Computed properties of Na3LiBrCl3 (Ima2)

This crystal was built from Na3LiI4 (P-43m; itself a randomly generated crystal) by replacing I by Br, then replacing 75% of the Br by Cl in an ordered pattern, then rearranging the Cl and Br atoms into a pattern of space group Ima2.

Structure relaxed by PBE in the program VASP. Also run on that structure: the hybrid HSE06@PBE (GPAW). Relaxed separately: the machine-learned potential SevenNet-l3i5+D3(BJ).

Computing times, on virtual CPUs of a shared server
Method | k-points | One run
PBE (VASP) | 4×4×4 | not given
r2SCAN (GPAW) | 4×4×4 | 5.9 min on 8 CPUs
HSE06@PBE (GPAW) | 2×2×2 | 2.4 min on 4 CPUs
SevenNet-l3i5+D3(BJ) | n/a | under 1 s on 1 CPU
One run is the wall time to compute the 16-atom cell from scratch, at fixed geometry with those k-points, plus any analysis of its bands, orbitals and charges, which differs between methods.

The formation energy's elemental references include the Br2 molecule.

data_Na3LiBrCl3
_symmetry_space_group_name_H-M 'Ima2'
_symmetry_Int_Tables_number 46
_cell_length_a 8.649
_cell_length_b 8.769
_cell_length_c 12.287
_cell_angle_alpha 90
_cell_angle_beta 90
_cell_angle_gamma 90
loop_
_atom_site_label
_atom_site_fract_x
_atom_site_fract_y
_atom_site_fract_z
Li1 0.25 0.74 0.4903
Na1 0 0 0.2457
Na2 0 0 0.7546
Na3 0.25 0.2588 0.4928
Cl1 0.5183 0.2493 0.3787
Cl2 0.75 0.0189 0.1103
Br1 0.25 0.5183 0.1095

Property | Method and value
Band gap (eV) | PBE gives 4.31, HSE06@PBE gives 5.45
Formation energy (eV/atom) | PBE gives −1.733, SevenNet-l3i5+D3(BJ) gives −1.816
Volume per atom (Å³) | PBE gives 29.12, SevenNet-l3i5+D3(BJ) gives 27.28
Bulk modulus (GPa) | SevenNet-l3i5+D3(BJ) gives 20
Harmonic-mean electron mass (m_e) | PBE gives 0.471

In PBE the gap is direct in this ordered cell; the valence edge is mainly Br p; the conduction edge is mainly Na s and Cl s.

At 0 K, SevenNet-l3i5+D3(BJ) finds no imaginary vibration at the zone centre.